Relaxed surfaces of CsCr5S8 (C2/m)

Miller indices refer to the conventional cell with roughly a = 17.9 Å, b = 3.5 Å, c = 8.7 Å, beta = 104.6°. A slab's termination, or an adsorbate's site, needn't be the most stable one. Unless it was free, the lattice is the bulk crystal's, which may come from another functional.

A (20-1) slab with H added as an adsorbate (20 Cr, 4 Cs, 1 H and 32 S atoms, net moment 1 μB), relaxed in r2SCAN with the first 45 atoms held:
57
Lattice="7.0326 0 0 -1.7581 10.8412 0 0 0 30.563" pbc="T T F"
Cs 0 0.058 7.156
S 0.001 7.979 8
S 3.516 7.98 8.002
S 0.002 4.695 8.235
S 3.515 4.702 8.238
Cr 1.759 6.418 8.247
Cr 5.273 6.419 8.251
S 1.761 1.894 9.526
S 5.271 1.896 9.524
Cr 1.759 4.199 9.971
Cr 5.273 4.202 9.971
S 1.758 6.633 10.519
S 5.275 6.633 10.522
Cr 0.003 8.261 10.474
Cr 3.514 8.261 10.475
S 1.758 9.89 10.48
S 5.274 9.89 10.49
Cr 3.517 1.447 11.033
Cr -0.001 1.462 11.045
S 0 3.767 11.503
S 3.517 3.758 11.502
S 1.758 0.917 12.77
S 5.274 0.917 12.771
S 0 8.405 12.856
S 3.516 8.404 12.857
Cr 1.759 9.975 12.869
Cr 5.274 9.977 12.88
Cs 1.759 5.599 14.031
Cs 5.274 5.598 14.032
Cr 1.759 1.22 15.183
Cr 5.274 1.222 15.194
S 0 2.793 15.207
S 3.516 2.793 15.206
S 1.758 10.28 15.292
S 5.274 10.28 15.293
S 0 7.43 16.56
S 3.516 7.439 16.561
Cr 0.001 9.735 17.018
Cr 3.515 9.75 17.03
S 1.758 4.564 17.541
S 5.274 4.564 17.544
S 1.758 1.307 17.573
S 5.274 1.307 17.583
Cr -0.003 2.936 17.589
Cr 3.519 2.936 17.588
Cr 1.718 6.969 18.074
Cr 5.314 6.972 18.074
S 1.762 9.283 18.545
S 5.272 9.286 18.547
S 3.516 6.461 19.789
Cr 1.692 4.677 19.892
Cr 5.335 4.681 19.898
S -0.002 6.497 19.854
S -0.006 3.125 20.13
S 3.517 3.173 20.082
H 3.523 7.46 20.689
Cs 1.803 0.3 20.898

A (20-1) slab with H added as an adsorbate (20 Cr, 4 Cs, 1 H and 32 S atoms, net moment 1 μB), relaxed in r2SCAN with the first 45 atoms held:
57
Lattice="7.0326 0 0 -1.7581 10.8412 0 0 0 30.563" pbc="T T F"
Cs 0 0.058 7.156
S 0.001 7.979 8
S 3.516 7.98 8.002
S 0.002 4.695 8.235
S 3.515 4.702 8.238
Cr 1.759 6.418 8.247
Cr 5.273 6.419 8.251
S 1.761 1.894 9.526
S 5.271 1.896 9.524
Cr 1.759 4.199 9.971
Cr 5.273 4.202 9.971
S 1.758 6.633 10.519
S 5.275 6.633 10.522
Cr 0.003 8.261 10.474
Cr 3.514 8.261 10.475
S 1.758 9.89 10.48
S 5.274 9.89 10.49
Cr 3.517 1.447 11.033
Cr -0.001 1.462 11.045
S 0 3.767 11.503
S 3.517 3.758 11.502
S 1.758 0.917 12.77
S 5.274 0.917 12.771
S 0 8.405 12.856
S 3.516 8.404 12.857
Cr 1.759 9.975 12.869
Cr 5.274 9.977 12.88
Cs 1.759 5.599 14.031
Cs 5.274 5.598 14.032
Cr 1.759 1.22 15.183
Cr 5.274 1.222 15.194
S 0 2.793 15.207
S 3.516 2.793 15.206
S 1.758 10.28 15.292
S 5.274 10.28 15.293
S 0 7.43 16.56
S 3.516 7.439 16.561
Cr 0.001 9.735 17.018
Cr 3.515 9.75 17.03
S 1.758 4.564 17.541
S 5.274 4.564 17.544
S 1.758 1.307 17.573
S 5.274 1.307 17.583
Cr -0.003 2.936 17.589
Cr 3.519 2.936 17.588
Cr 1.759 6.973 18.107
Cr 5.273 6.989 18.091
S 1.761 9.291 18.54
S 5.271 9.3 18.536
Cr 5.268 4.761 19.809
S -0.034 6.459 19.801
S 3.545 6.453 19.798
Cr 1.751 4.627 19.898
S -0.022 3.159 20.087
S 3.53 3.156 20.082
Cs 1.755 0.225 20.951
H 1.769 5.3 21.36

A (20-1) slab with H added as an adsorbate (20 Cr, 4 Cs, 1 H and 32 S atoms, net moment 1 μB), relaxed in r2SCAN with the first 45 atoms held:
57
Lattice="7.0326 0 0 -1.7581 10.8412 0 0 0 30.563" pbc="T T F"
Cs 0 0.058 7.156
S 0.001 7.979 8
S 3.516 7.98 8.002
S 0.002 4.695 8.235
S 3.515 4.702 8.238
Cr 1.759 6.418 8.247
Cr 5.273 6.419 8.251
S 1.761 1.894 9.526
S 5.271 1.896 9.524
Cr 1.759 4.199 9.971
Cr 5.273 4.202 9.971
S 1.758 6.633 10.519
S 5.275 6.633 10.522
Cr 0.003 8.261 10.474
Cr 3.514 8.261 10.475
S 1.758 9.89 10.48
S 5.274 9.89 10.49
Cr 3.517 1.447 11.033
Cr -0.001 1.462 11.045
S 0 3.767 11.503
S 3.517 3.758 11.502
S 1.758 0.917 12.77
S 5.274 0.917 12.771
S 0 8.405 12.856
S 3.516 8.404 12.857
Cr 1.759 9.975 12.869
Cr 5.274 9.977 12.88
Cs 1.759 5.599 14.031
Cs 5.274 5.598 14.032
Cr 1.759 1.22 15.183
Cr 5.274 1.222 15.194
S 0 2.793 15.207
S 3.516 2.793 15.206
S 1.758 10.28 15.292
S 5.274 10.28 15.293
S 0 7.43 16.56
S 3.516 7.439 16.561
Cr 0.001 9.735 17.018
Cr 3.515 9.75 17.03
S 1.758 4.564 17.541
S 5.274 4.564 17.544
S 1.758 1.307 17.573
S 5.274 1.307 17.583
Cr -0.003 2.936 17.589
Cr 3.519 2.936 17.588
Cr 5.268 6.944 18.102
Cr 1.751 6.99 18.091
S 1.761 9.292 18.558
S 5.107 9.253 18.788
H 4.114 9 19.691
Cr 5.282 4.747 19.825
Cr 1.755 4.75 19.813
S 3.511 6.446 19.841
S -0.003 6.476 19.836
S 0 3.187 20.072
S 3.524 3.199 20.068
Cs 1.876 0.345 20.917

A (20-1) slab (20 Cr, 4 Cs and 32 S atoms), relaxed in r2SCAN with the first 45 atoms held:
56
Lattice="7.0326 0 0 -1.7581 10.8412 0 0 0 30.563" pbc="T T F"
Cs 0 0.058 7.156
S 0.001 7.979 8
S 3.516 7.98 8.002
S 0.002 4.695 8.235
S 3.515 4.702 8.238
Cr 1.759 6.418 8.247
Cr 5.273 6.419 8.251
S 1.761 1.894 9.526
S 5.271 1.896 9.524
Cr 1.759 4.199 9.971
Cr 5.273 4.202 9.971
S 1.758 6.633 10.519
S 5.275 6.633 10.522
Cr 0.003 8.261 10.474
Cr 3.514 8.261 10.475
S 1.758 9.89 10.48
S 5.274 9.89 10.49
Cr 3.517 1.447 11.033
Cr -0.001 1.462 11.045
S 0 3.767 11.503
S 3.517 3.758 11.502
S 1.758 0.917 12.77
S 5.274 0.917 12.771
S 0 8.405 12.856
S 3.516 8.404 12.857
Cr 1.759 9.975 12.869
Cr 5.274 9.977 12.88
Cs 1.759 5.599 14.031
Cs 5.274 5.598 14.032
Cr 1.759 1.22 15.183
Cr 5.274 1.222 15.194
S 0 2.793 15.207
S 3.516 2.793 15.206
S 1.758 10.28 15.292
S 5.274 10.28 15.293
S 0 7.43 16.56
S 3.516 7.439 16.561
Cr 0.001 9.735 17.018
Cr 3.515 9.75 17.03
S 1.758 4.564 17.541
S 5.274 4.564 17.544
S 1.758 1.307 17.573
S 5.274 1.307 17.583
Cr -0.003 2.936 17.589
Cr 3.519 2.936 17.588
Cr 1.759 6.994 18.091
Cr 5.274 6.996 18.092
S 1.761 9.301 18.538
S 5.272 9.302 18.537
Cr 1.759 4.778 19.813
Cr 5.273 4.779 19.818
S -0.002 6.503 19.829
S 3.518 6.495 19.826
S -0.001 3.219 20.066
S 3.517 3.216 20.062
Cs 1.763 0.286 20.898

A (20-1) slab (20 Cr, 4 Cs and 32 S atoms), relaxed in HSE06+D4 with the first 45 atoms held:
56
Lattice="7.0326 0 0 -1.7581 10.8412 0 0 0 30.563" pbc="T T F"
Cs 0 0.058 7.156
S 0.001 7.979 8
S 3.516 7.98 8.002
S 0.002 4.695 8.235
S 3.515 4.702 8.238
Cr 1.759 6.418 8.247
Cr 5.273 6.419 8.251
S 1.761 1.894 9.526
S 5.271 1.896 9.524
Cr 1.759 4.199 9.971
Cr 5.273 4.202 9.971
S 1.758 6.633 10.519
S 5.275 6.633 10.522
Cr 0.003 8.261 10.474
Cr 3.514 8.261 10.475
S 1.758 9.89 10.48
S 5.274 9.89 10.49
Cr 3.517 1.447 11.033
Cr -0.001 1.462 11.045
S 0 3.767 11.503
S 3.517 3.758 11.502
S 1.758 0.917 12.77
S 5.274 0.917 12.771
S 0 8.405 12.856
S 3.516 8.404 12.857
Cr 1.759 9.975 12.869
Cr 5.274 9.977 12.88
Cs 1.759 5.599 14.031
Cs 5.274 5.598 14.032
Cr 1.759 1.22 15.183
Cr 5.274 1.222 15.194
S 0 2.793 15.207
S 3.516 2.793 15.206
S 1.758 10.28 15.292
S 5.274 10.28 15.293
S 0 7.43 16.56
S 3.516 7.439 16.561
Cr 0.001 9.735 17.018
Cr 3.515 9.75 17.03
S 1.758 4.564 17.541
S 5.274 4.564 17.544
S 1.758 1.307 17.573
S 5.274 1.307 17.583
Cr -0.003 2.936 17.589
Cr 3.519 2.936 17.588
Cr 1.759 6.995 18.073
Cr 5.274 6.997 18.074
S 1.761 9.296 18.524
S 5.271 9.298 18.523
Cr 1.759 4.762 19.805
Cr 5.273 4.761 19.81
S -0.002 6.483 19.792
S 3.519 6.478 19.79
S 0 3.205 20.035
S 3.516 3.204 20.033
Cs 1.757 0.291 20.83

A (20-1) slab with H added as an adsorbate (20 Cr, 4 Cs, 1 H and 32 S atoms, net moment 1 μB), relaxed in HSE06+D4 with the first 45 atoms held:
57
Lattice="7.0326 0 0 -1.7581 10.8412 0 0 0 30.563" pbc="T T F"
Cs 0 0.058 7.156
S 0.001 7.979 8
S 3.516 7.98 8.002
S 0.002 4.695 8.235
S 3.515 4.702 8.238
Cr 1.759 6.418 8.247
Cr 5.273 6.419 8.251
S 1.761 1.894 9.526
S 5.271 1.896 9.524
Cr 1.759 4.199 9.971
Cr 5.273 4.202 9.971
S 1.758 6.633 10.519
S 5.275 6.633 10.522
Cr 0.003 8.261 10.474
Cr 3.514 8.261 10.475
S 1.758 9.89 10.48
S 5.274 9.89 10.49
Cr 3.517 1.447 11.033
Cr -0.001 1.462 11.045
S 0 3.767 11.503
S 3.517 3.758 11.502
S 1.758 0.917 12.77
S 5.274 0.917 12.771
S 0 8.405 12.856
S 3.516 8.404 12.857
Cr 1.759 9.975 12.869
Cr 5.274 9.977 12.88
Cs 1.759 5.599 14.031
Cs 5.274 5.598 14.032
Cr 1.759 1.22 15.183
Cr 5.274 1.222 15.194
S 0 2.793 15.207
S 3.516 2.793 15.206
S 1.758 10.28 15.292
S 5.274 10.28 15.293
S 0 7.43 16.56
S 3.516 7.439 16.561
Cr 0.001 9.735 17.018
Cr 3.515 9.75 17.03
S 1.758 4.564 17.541
S 5.274 4.564 17.544
S 1.758 1.307 17.573
S 5.274 1.307 17.583
Cr -0.003 2.936 17.589
Cr 3.519 2.936 17.588
Cr 5.318 6.945 18.063
Cr 1.722 6.992 18.052
S 1.764 9.286 18.526
S 5.274 9.267 18.533
Cr 1.691 4.657 19.829
S 3.514 6.449 19.759
S 0.043 6.49 19.822
Cr 5.343 4.677 19.991
S 0.046 3.086 20.07
S 3.478 3.164 20.057
H 3.403 7.462 20.631
Cs 1.813 0.293 20.825
